Relaxed surfaces of Hg2Mn3O8 (C2/m)

Miller indices refer to the conventional cell with roughly a = 11.1 Å, b = 5.8 Å, c = 5.0 Å, beta = 108.7°. A slab's termination, or an adsorbate's site, needn't be the most stable one. Unless it was free, the lattice is the bulk crystal's, which may come from another functional.

A (100) slab (4 Hg, 6 Mn and 16 O atoms), relaxed in r2SCAN+U:
26
Lattice="4.9789 0 0 0 5.8318 0 0 0 24.1834" pbc="T T F"
Hg 3.391 0 7.725
O 0.448 0 8.304
O 2.406 1.706 8.423
O 2.406 4.126 8.423
O 4.97 2.916 8.499
Mn 0.88 1.446 9.444
Mn 0.88 4.386 9.444
Mn 3.364 2.916 9.478
O 1.485 0 10.473
O 4.27 1.59 10.488
O 1.679 2.916 10.461
O 4.27 4.242 10.488
Hg 3.261 0 11.82
Hg 0.082 2.916 12.366
O 1.664 0 13.724
O 4.052 1.326 13.697
O 1.859 2.916 13.712
O 4.052 4.506 13.697
Mn 4.958 0 14.707
Mn 2.463 1.47 14.741
Mn 2.463 4.362 14.741
O 3.351 0 15.686
O 0.937 1.21 15.762
O 0.937 4.622 15.762
O 2.894 2.916 15.881
Hg 4.931 2.916 16.46

A (31-1) slab (16 Hg, 24 Mn and 64 O atoms), relaxed in r2SCAN+U:
104
Lattice="7.6681 0 0 -0.0939 13.7389 0 0 0 25.0413" pbc="T T F"
O 7.45 2.025 7.189
O 6.588 4.723 7.209
O 7.404 8.896 7.19
O 6.541 11.593 7.209
O 4.784 1.509 7.562
Mn 5.987 3.039 7.647
O 4.738 8.378 7.563
Mn 5.94 9.909 7.647
Hg 5.354 6.368 7.767
Hg 5.308 13.238 7.766
O 4.307 3.844 7.926
O 4.26 10.714 7.927
Mn 3.326 2.401 8.301
Hg 0.777 5.271 8.342
Mn 3.279 9.27 8.302
Hg 0.73 12.14 8.342
O 2.175 0.822 8.487
O 2.128 7.691 8.487
O 1.713 3.306 8.679
O 1.666 10.176 8.68
Mn 0.52 1.796 8.836
Mn 0.473 8.666 8.837
O 7.286 0.192 9.221
O 7.238 7.062 9.221
O 6.743 2.942 9.283
O 6.697 9.812 9.284
O 4.197 6.329 10.005
O 4.15 13.199 10.005
O 3.647 2.176 10.054
O 3.6 9.046 10.054
Mn 2.76 0.499 10.339
Mn 2.713 7.368 10.34
O 1.529 5.93 10.546
O 1.483 12.8 10.547
O 1.112 1.532 10.745
O 1.065 8.402 10.745
Mn 0.006 0.002 11.071
Hg 5.527 3.056 11.139
Hg 2.104 3.77 11.108
Mn -0.042 6.871 11.071
Hg 5.48 9.925 11.139
Hg 2.057 10.639 11.109
O 6.571 5.307 11.408
O 6.524 12.177 11.408
O 6.08 0.883 11.591
O 6.033 7.752 11.591
Mn 4.872 6.251 11.724
Mn 4.825 13.12 11.724
O 3.46 0.475 12.063
O 4.018 4.584 12.094
O 3.412 7.344 12.064
O 3.97 11.453 12.094
O 0.324 6.71 12.947
O 0.277 13.579 12.947
O 0.929 3.95 12.978
O 0.881 10.819 12.978
Mn 7.137 5.043 13.318
Mn 7.09 11.912 13.318
O 5.976 3.542 13.45
O 5.929 10.411 13.451
O 5.439 5.987 13.633
O 5.391 12.856 13.633
Hg 2.284 0.654 13.932
Hg 6.53 1.368 13.902
Hg 2.237 7.524 13.933
Hg 6.483 8.238 13.903
Mn 4.383 4.422 13.971
Mn 4.336 11.292 13.971
O 3.276 2.892 14.296
O 3.229 9.761 14.297
O 2.812 5.364 14.495
O 2.765 12.233 14.494
Mn 1.629 3.926 14.702
Mn 1.581 10.795 14.702
O 0.741 2.248 14.987
O 0.145 4.965 15.036
O 0.694 9.117 14.988
O 0.097 11.834 15.036
O 5.313 1.482 15.758
O 4.771 4.231 15.821
O 5.266 8.352 15.758
O 4.724 11.102 15.82
Mn 3.869 2.628 16.205
Mn 3.822 9.498 16.205
O 2.675 1.118 16.361
O 2.629 7.988 16.362
O 2.214 3.602 16.554
O 2.167 10.472 16.554
Mn 1.062 2.024 16.74
Hg 3.565 6.023 16.699
Mn 1.015 8.893 16.74
Hg 3.517 12.892 16.699
O 0.082 0.58 17.114
O 0.035 7.45 17.115
Hg 6.656 4.926 17.274
Hg 6.608 11.795 17.275
Mn 6.069 1.385 17.394
Mn 6.022 8.255 17.395
O 7.272 2.915 17.478
O 7.225 9.785 17.479
O 5.421 6.571 17.832
O 5.374 13.44 17.833
O 4.606 2.398 17.852
O 4.559 9.269 17.852

A (110) slab (12 Hg, 18 Mn and 48 O atoms), relaxed in r2SCAN+U:
78
Lattice="4.9789 0 0 1.7073 12.0026 0 0 0 28.5498" pbc="T T F"
O 1.623 3.829 7.158
O 4.966 9.831 7.158
O 4.069 0.432 7.508
O 2.433 6.434 7.508
Hg 3.214 2.487 7.56
Hg 1.578 8.488 7.56
Mn 1.022 5.236 7.97
Mn 4.366 11.238 7.97
O 4.318 4.514 8.379
O 2.682 10.516 8.379
O 1.716 0.88 8.723
O 5.059 6.882 8.723
Mn 0.093 0.049 9.117
Mn 3.436 6.05 9.116
O 1.782 5.153 9.643
O 5.126 11.154 9.643
O 4.138 1.524 9.865
O 2.502 7.525 9.865
Mn 2.548 0.744 10.495
Mn 5.891 6.745 10.495
Hg 5.022 3.44 10.553
Hg 3.386 9.441 10.553
O 4.334 5.653 10.758
O 2.698 11.654 10.758
O 1.907 2.323 11.211
O 5.25 8.324 11.211
O 3.096 0.493 12.254
O 1.46 6.495 12.254
O 4.054 3.129 12.643
O 2.418 9.13 12.643
Hg 3.298 5.382 12.83
Hg 1.662 11.383 12.83
Mn 2.49 2.107 12.971
Mn 5.833 8.108 12.971
O 0.912 1.295 13.636
O 4.255 7.296 13.636
O 1.649 3.688 13.795
O 4.992 9.69 13.795
Mn 4.979 2.834 14.275
Mn 3.343 8.835 14.275
O 3.33 1.979 14.755
O 1.694 7.98 14.755
O 4.067 4.372 14.914
O 2.431 10.373 14.914
Mn 2.489 3.56 15.578
Mn 5.832 9.562 15.579
Hg 1.681 0.285 15.72
Hg 5.024 6.286 15.72
O 0.925 2.539 15.907
O 4.268 8.54 15.907
O 1.883 5.174 16.296
O 5.226 11.175 16.296
O 3.072 3.344 17.339
O 1.436 9.345 17.339
O 0.645 0.014 17.792
O 3.988 6.015 17.792
Hg 4.936 2.228 17.996
Hg 3.3 8.229 17.996
Mn 2.431 4.923 18.055
Mn 5.774 10.925 18.055
O 0.841 4.144 18.685
O 4.184 10.145 18.685
O 3.196 0.514 18.907
O 1.561 6.515 18.907
Mn 4.886 5.618 19.433
Mn 3.25 11.62 19.433
O 3.263 4.787 19.827
O 1.627 10.788 19.827
O 0.661 1.153 20.171
O 4.004 7.154 20.171
Mn 3.956 0.431 20.58
Mn 2.321 6.432 20.58
Hg 1.765 3.18 20.989
O 0.91 5.235 21.042
Hg 5.108 9.182 20.989
O 4.253 11.236 21.042
O 3.356 1.838 21.392
O 1.72 7.839 21.392

A (201) slab (16 Hg, 24 Mn and 64 O atoms), relaxed in r2SCAN+U:
104
Lattice="5.8318 0 0 0 16.8841 0 0 0 27.567" pbc="T T F"
O 0 15.025 6.777
O 2.916 15.35 7.261
Mn 1.483 14.054 7.545
Mn 4.349 14.054 7.545
O 0 12.806 7.56
Hg 0 0.025 7.688
O 2.916 12.901 7.663
Hg 0 10.808 8.125
O 1.667 0.674 8.828
O 4.165 0.674 8.828
O 1.284 9.118 8.998
O 4.548 9.118 8.998
Mn 2.916 16.182 9.063
O 1.573 14.79 9.312
O 4.258 14.79 9.312
Mn 0 7.785 9.4
O 1.196 6.403 9.494
O 4.636 6.403 9.494
O 0 2.425 10.154
Hg 0 4.608 10.175
O 2.916 10.9 10.275
O 2.916 2.548 10.395
Hg 2.916 13.11 10.432
O 0 11.067 10.53
Mn 1.442 1.299 10.597
Mn 4.39 1.299 10.597
Mn 1.517 9.786 10.744
Mn 4.315 9.786 10.744
O 2.916 16.879 10.84
Hg 2.916 6.357 10.864
O 0 0.164 11.009
O 0 8.53 11.077
Hg 0 14.883 11.1
O 2.916 8.668 11.213
O 1.615 4.559 11.932
O 4.217 4.559 11.932
O 1.289 13.125 12.043
O 4.542 13.125 12.043
Mn 2.916 3.213 12.174
Mn 0 11.745 12.308
O 1.615 1.831 12.412
O 4.217 1.831 12.412
O 1.296 10.387 12.538
O 4.536 10.387 12.538
O 0 6.272 13.271
O 2.916 14.827 13.383
Hg 2.916 0.14 13.479
O 2.916 6.42 13.467
Hg 0 8.514 13.468
O 0 14.982 13.595
Mn 1.42 5.153 13.705
Mn 4.412 5.153 13.705
Mn 1.496 13.712 13.861
Mn 4.336 13.712 13.861
O 2.916 3.884 13.971
Hg 0 1.842 14.085
Hg 2.916 10.352 14.098
O 0 12.446 14.099
O 0 4.038 14.182
O 2.916 12.594 14.295
O 1.62 8.479 15.027
O 4.212 8.479 15.027
O 1.301 0.151 15.153
O 4.531 0.151 15.153
Mn 2.916 7.121 15.257
Mn 0 15.653 15.391
O 1.627 5.741 15.523
O 4.205 5.741 15.523
O 1.301 14.307 15.633
O 4.531 14.307 15.633
O 0 10.198 16.352
Hg 2.916 3.983 16.465
O 2.916 10.336 16.488
O 2.916 1.818 16.556
O 0 1.988 16.726
Hg 0 12.509 16.701
Mn 1.399 9.08 16.821
Mn 4.433 9.08 16.821
Mn 1.474 0.683 16.968
Mn 4.358 0.683 16.968
O 2.916 7.799 17.036
Hg 0 5.756 17.133
O 0 16.319 17.17
O 0 7.966 17.291
Hg 2.916 14.258 17.39
O 2.916 16.441 17.411
O 1.72 12.463 18.072
O 4.112 12.463 18.072
Mn 2.916 11.081 18.165
O 1.342 4.077 18.253
O 4.489 4.077 18.253
Mn 0 2.684 18.502
O 1.632 9.748 18.567
O 4.2 9.748 18.567
O 1.249 1.308 18.737
O 4.583 1.308 18.737
Hg 2.916 8.058 19.44
Hg 2.916 1.957 19.877
O 0 5.966 19.902
Mn 1.433 4.812 20.02
Mn 4.399 4.812 20.02
O 2.916 6.061 20.005
O 0 3.516 20.304
O 2.916 3.841 20.788
